Relaxed structures from a DFT study of TiN (Fm-3m); in uniaxial strain normal to (111)

They can include metastable forms, forms that only their symmetry keeps from distorting, and reference structures, such as a clean host or a free molecule. Many lattices were held, and may come from another functional.

The crystal (TiN), relaxed in r2SCAN with its uniaxial tensile strain held at 1.2% and no other strain:
{"group": "R-3m", "cell": {"a": 2.992, "c": 7.417}, "sites": [["N", "3b", 0, 0, 0.5], ["Ti", "3a", 0, 0, 0]]}

The crystal (TiN), relaxed in r2SCAN with its uniaxial tensile strain held at 3% and no other strain:
{"group": "R-3m", "cell": {"a": 2.992, "c": 7.549}, "sites": [["N", "3b", 0, 0, 0.5], ["Ti", "3a", 0, 0, 0]]}

The crystal (TiN), relaxed in r2SCAN with its uniaxial tensile strain held at 6% and no other strain:
{"group": "R-3m", "cell": {"a": 2.992, "c": 7.769}, "sites": [["N", "3b", 0, 0, 0.5], ["Ti", "3a", 0, 0, 0]]}

The crystal (TiN), relaxed in r2SCAN with its uniaxial tensile strain held at 9% and no other strain:
{"group": "R-3m", "cell": {"a": 2.992, "c": 7.989}, "sites": [["N", "3b", 0, 0, 0.5], ["Ti", "3a", 0, 0, 0]]}

The crystal (TiN), relaxed in r2SCAN with its uniaxial tensile strain held at 12% and no other strain:
{"group": "R-3m", "cell": {"a": 2.992, "c": 8.209}, "sites": [["N", "3b", 0, 0, 0.5], ["Ti", "3a", 0, 0, 0]]}

The crystal (TiN), relaxed in r2SCAN with its uniaxial tensile strain held at 15% and no other strain:
{"group": "R-3m", "cell": {"a": 2.992, "c": 8.428}, "sites": [["N", "3b", 0, 0, 0.5], ["Ti", "3a", 0, 0, 0]]}

The crystal (TiN), relaxed in r2SCAN with its uniaxial tensile strain held at 18% and no other strain:
{"group": "R-3m", "cell": {"a": 2.992, "c": 8.648}, "sites": [["N", "3b", 0, 0, 0.5], ["Ti", "3a", 0, 0, 0]]}

The crystal (TiN), relaxed in r2SCAN with its uniaxial tensile strain held at 21% and no other strain:
{"group": "R-3m", "cell": {"a": 2.992, "c": 8.868}, "sites": [["N", "3b", 0, 0, 0.5], ["Ti", "3a", 0, 0, 0]]}

The crystal (TiN), relaxed in r2SCAN with its uniaxial tensile strain held at 24% and no other strain:
{"group": "R-3m", "cell": {"a": 2.992, "c": 9.088}, "sites": [["N", "3b", 0, 0, 0.5], ["Ti", "3a", 0, 0, 0]]}

The crystal (TiN), relaxed in r2SCAN with its uniaxial tensile strain held at 27% and no other strain:
{"group": "R-3m", "cell": {"a": 2.992, "c": 9.308}, "sites": [["N", "3b", 0, 0, 0.5], ["Ti", "3a", 0, 0, 0]]}

The crystal (TiN), relaxed in r2SCAN with its uniaxial tensile strain held at 30% and no other strain:
{"group": "R-3m", "cell": {"a": 2.992, "c": 9.528}, "sites": [["N", "3b", 0, 0, 0.5], ["Ti", "3a", 0, 0, 0]]}

The crystal (TiN), relaxed in r2SCAN with its uniaxial tensile strain held at 33% and no other strain:
{"group": "R-3m", "cell": {"a": 2.992, "c": 9.748}, "sites": [["N", "3b", 0, 0, 0.5], ["Ti", "3a", 0, 0, 0]]}

The crystal (TiN), relaxed in r2SCAN with its uniaxial tensile strain held at 36% and no other strain:
{"group": "R-3m", "cell": {"a": 2.992, "c": 9.968}, "sites": [["N", "3b", 0, 0, 0.5], ["Ti", "3a", 0, 0, 0]]}

The crystal (TiN), relaxed in r2SCAN with its uniaxial tensile strain held at 39% and no other strain:
{"group": "R-3m", "cell": {"a": 2.992, "c": 10.187}, "sites": [["N", "3b", 0, 0, 0.5], ["Ti", "3a", 0, 0, 0]]}

The crystal (TiN), relaxed in r2SCAN with its uniaxial tensile strain held at 42% and no other strain:
{"group": "R-3m", "cell": {"a": 2.992, "c": 10.407}, "sites": [["N", "3b", 0, 0, 0.5], ["Ti", "3a", 0, 0, 0]]}

The crystal (TiN), relaxed in r2SCAN with its uniaxial tensile strain held at 45% and no other strain:
{"group": "R-3m", "cell": {"a": 2.992, "c": 10.627}, "sites": [["N", "3b", 0, 0, 0.5], ["Ti", "3a", 0, 0, 0]]}

The crystal (TiN), relaxed in r2SCAN with its uniaxial tensile strain held at 48% and no other strain:
{"group": "R-3m", "cell": {"a": 2.992, "c": 10.847}, "sites": [["N", "3b", 0, 0, 0.5], ["Ti", "3a", 0, 0, 0]]}

The crystal (TiN), relaxed in r2SCAN with its uniaxial tensile strain held at 51% and no other strain:
{"group": "R-3m", "cell": {"a": 2.992, "c": 11.067}, "sites": [["N", "3b", 0, 0, 0.5], ["Ti", "3a", 0, 0, 0]]}

The crystal (TiN), relaxed in PBEsol with its uniaxial tensile strain held at 1.2% and no other strain:
{"group": "R-3m", "cell": {"a": 2.972, "c": 7.368}, "sites": [["N", "3b", 0, 0, 0.5], ["Ti", "3a", 0, 0, 0]]}

The crystal (TiN), relaxed in PBEsol with its uniaxial tensile strain held at 3% and no other strain:
{"group": "R-3m", "cell": {"a": 2.972, "c": 7.5}, "sites": [["N", "3b", 0, 0, 0.5], ["Ti", "3a", 0, 0, 0]]}

The crystal (TiN), relaxed in PBEsol with its uniaxial tensile strain held at 6% and no other strain:
{"group": "R-3m", "cell": {"a": 2.972, "c": 7.718}, "sites": [["N", "3b", 0, 0, 0.5], ["Ti", "3a", 0, 0, 0]]}

The crystal (TiN), relaxed in PBEsol with its uniaxial tensile strain held at 9% and no other strain:
{"group": "R-3m", "cell": {"a": 2.972, "c": 7.936}, "sites": [["N", "3b", 0, 0, 0.5], ["Ti", "3a", 0, 0, 0]]}

The crystal (TiN), relaxed in PBEsol with its uniaxial tensile strain held at 12% and no other strain:
{"group": "R-3m", "cell": {"a": 2.972, "c": 8.155}, "sites": [["N", "3b", 0, 0, 0.5], ["Ti", "3a", 0, 0, 0]]}

The crystal (TiN), relaxed in PBEsol with its uniaxial tensile strain held at 15% and no other strain:
{"group": "R-3m", "cell": {"a": 2.972, "c": 8.373}, "sites": [["N", "3b", 0, 0, 0.5], ["Ti", "3a", 0, 0, 0]]}

The crystal (TiN), relaxed in PBEsol with its uniaxial tensile strain held at 18% and no other strain:
{"group": "R-3m", "cell": {"a": 2.972, "c": 8.592}, "sites": [["N", "3b", 0, 0, 0.5], ["Ti", "3a", 0, 0, 0]]}

The crystal (TiN), relaxed in PBEsol with its uniaxial tensile strain held at 21% and no other strain:
{"group": "R-3m", "cell": {"a": 2.972, "c": 8.81}, "sites": [["N", "3b", 0, 0, 0.5], ["Ti", "3a", 0, 0, 0]]}

The crystal (TiN), relaxed in PBEsol with its uniaxial tensile strain held at 24% and no other strain:
{"group": "R-3m", "cell": {"a": 2.972, "c": 9.029}, "sites": [["N", "3b", 0, 0, 0.5], ["Ti", "3a", 0, 0, 0]]}

The crystal (TiN), relaxed in PBEsol with its uniaxial tensile strain held at 27% and no other strain:
{"group": "R-3m", "cell": {"a": 2.972, "c": 9.247}, "sites": [["N", "3b", 0, 0, 0.5], ["Ti", "3a", 0, 0, 0]]}

The crystal (TiN), relaxed in PBEsol with its uniaxial tensile strain held at 30% and no other strain:
{"group": "R-3m", "cell": {"a": 2.972, "c": 9.465}, "sites": [["N", "3b", 0, 0, 0.5], ["Ti", "3a", 0, 0, 0]]}

The crystal (TiN), relaxed in PBEsol with its uniaxial tensile strain held at 33% and no other strain:
{"group": "R-3m", "cell": {"a": 2.972, "c": 9.684}, "sites": [["N", "3b", 0, 0, 0.5], ["Ti", "3a", 0, 0, 0]]}

The crystal (TiN), relaxed in PBEsol with its uniaxial tensile strain held at 36% and no other strain:
{"group": "R-3m", "cell": {"a": 2.972, "c": 9.902}, "sites": [["N", "3b", 0, 0, 0.5], ["Ti", "3a", 0, 0, 0]]}

The crystal (TiN), relaxed in PBEsol with its uniaxial tensile strain held at 39% and no other strain:
{"group": "R-3m", "cell": {"a": 2.972, "c": 10.121}, "sites": [["N", "3b", 0, 0, 0.5], ["Ti", "3a", 0, 0, 0]]}

The crystal (TiN), relaxed in PBEsol with its uniaxial tensile strain held at 42% and no other strain:
{"group": "R-3m", "cell": {"a": 2.972, "c": 10.339}, "sites": [["N", "3b", 0, 0, 0.5], ["Ti", "3a", 0, 0, 0]]}

The crystal (TiN), relaxed in PBEsol with its uniaxial tensile strain held at 45% and no other strain:
{"group": "R-3m", "cell": {"a": 2.972, "c": 10.558}, "sites": [["N", "3b", 0, 0, 0.5], ["Ti", "3a", 0, 0, 0]]}

The crystal (TiN), relaxed in PBEsol with its uniaxial tensile strain held at 48% and no other strain:
{"group": "R-3m", "cell": {"a": 2.972, "c": 10.776}, "sites": [["N", "3b", 0, 0, 0.5], ["Ti", "3a", 0, 0, 0]]}

The crystal (TiN), relaxed in PBEsol with its uniaxial tensile strain held at 51% and no other strain:
{"group": "R-3m", "cell": {"a": 2.972, "c": 10.994}, "sites": [["N", "3b", 0, 0, 0.5], ["Ti", "3a", 0, 0, 0]]}

The crystal (TiN), relaxed in RPBE with its uniaxial tensile strain held at 1.2% and no other strain:
{"group": "R-3m", "cell": {"a": 3.021, "c": 7.489}, "sites": [["N", "3b", 0, 0, 0.5], ["Ti", "3a", 0, 0, 0]]}

The crystal (TiN), relaxed in RPBE with its uniaxial tensile strain held at 3% and no other strain:
{"group": "R-3m", "cell": {"a": 3.021, "c": 7.622}, "sites": [["N", "3b", 0, 0, 0.5], ["Ti", "3a", 0, 0, 0]]}

The crystal (TiN), relaxed in RPBE with its uniaxial tensile strain held at 6% and no other strain:
{"group": "R-3m", "cell": {"a": 3.021, "c": 7.844}, "sites": [["N", "3b", 0, 0, 0.5], ["Ti", "3a", 0, 0, 0]]}

The crystal (TiN), relaxed in RPBE with its uniaxial tensile strain held at 9% and no other strain:
{"group": "R-3m", "cell": {"a": 3.021, "c": 8.066}, "sites": [["N", "3b", 0, 0, 0.5], ["Ti", "3a", 0, 0, 0]]}

The crystal (TiN), relaxed in RPBE with its uniaxial tensile strain held at 12% and no other strain:
{"group": "R-3m", "cell": {"a": 3.021, "c": 8.288}, "sites": [["N", "3b", 0, 0, 0.5], ["Ti", "3a", 0, 0, 0]]}

The crystal (TiN), relaxed in RPBE with its uniaxial tensile strain held at 15% and no other strain:
{"group": "R-3m", "cell": {"a": 3.021, "c": 8.51}, "sites": [["N", "3b", 0, 0, 0.5], ["Ti", "3a", 0, 0, 0]]}

The crystal (TiN), relaxed in RPBE with its uniaxial tensile strain held at 18% and no other strain:
{"group": "R-3m", "cell": {"a": 3.021, "c": 8.732}, "sites": [["N", "3b", 0, 0, 0.5], ["Ti", "3a", 0, 0, 0]]}

The crystal (TiN), relaxed in RPBE with its uniaxial tensile strain held at 21% and no other strain:
{"group": "R-3m", "cell": {"a": 3.021, "c": 8.954}, "sites": [["N", "3b", 0, 0, 0.5], ["Ti", "3a", 0, 0, 0]]}

The crystal (TiN), relaxed in RPBE with its uniaxial tensile strain held at 24% and no other strain:
{"group": "R-3m", "cell": {"a": 3.021, "c": 9.176}, "sites": [["N", "3b", 0, 0, 0.5], ["Ti", "3a", 0, 0, 0]]}

The crystal (TiN), relaxed in RPBE with its uniaxial tensile strain held at 27% and no other strain:
{"group": "R-3m", "cell": {"a": 3.021, "c": 9.399}, "sites": [["N", "3b", 0, 0, 0.5], ["Ti", "3a", 0, 0, 0]]}

The crystal (TiN), relaxed in RPBE with its uniaxial tensile strain held at 30% and no other strain:
{"group": "R-3m", "cell": {"a": 3.021, "c": 9.621}, "sites": [["N", "3b", 0, 0, 0.5], ["Ti", "3a", 0, 0, 0]]}

The crystal (TiN), relaxed in RPBE with its uniaxial tensile strain held at 33% and no other strain:
{"group": "R-3m", "cell": {"a": 3.021, "c": 9.843}, "sites": [["N", "3b", 0, 0, 0.5], ["Ti", "3a", 0, 0, 0]]}

The crystal (TiN), relaxed in RPBE with its uniaxial tensile strain held at 36% and no other strain:
{"group": "R-3m", "cell": {"a": 3.021, "c": 10.065}, "sites": [["N", "3b", 0, 0, 0.5], ["Ti", "3a", 0, 0, 0]]}

The crystal (TiN), relaxed in RPBE with its uniaxial tensile strain held at 39% and no other strain:
{"group": "R-3m", "cell": {"a": 3.021, "c": 10.287}, "sites": [["N", "3b", 0, 0, 0.5], ["Ti", "3a", 0, 0, 0]]}

The crystal (TiN), relaxed in RPBE with its uniaxial tensile strain held at 42% and no other strain:
{"group": "R-3m", "cell": {"a": 3.021, "c": 10.509}, "sites": [["N", "3b", 0, 0, 0.5], ["Ti", "3a", 0, 0, 0]]}

The crystal (TiN), relaxed in RPBE with its uniaxial tensile strain held at 45% and no other strain:
{"group": "R-3m", "cell": {"a": 3.021, "c": 10.731}, "sites": [["N", "3b", 0, 0, 0.5], ["Ti", "3a", 0, 0, 0]]}

The crystal (TiN), relaxed in RPBE with its uniaxial tensile strain held at 48% and no other strain:
{"group": "R-3m", "cell": {"a": 3.021, "c": 10.953}, "sites": [["N", "3b", 0, 0, 0.5], ["Ti", "3a", 0, 0, 0]]}

The crystal (TiN), relaxed in RPBE with its uniaxial tensile strain held at 51% and no other strain:
{"group": "R-3m", "cell": {"a": 3.021, "c": 11.175}, "sites": [["N", "3b", 0, 0, 0.5], ["Ti", "3a", 0, 0, 0]]}
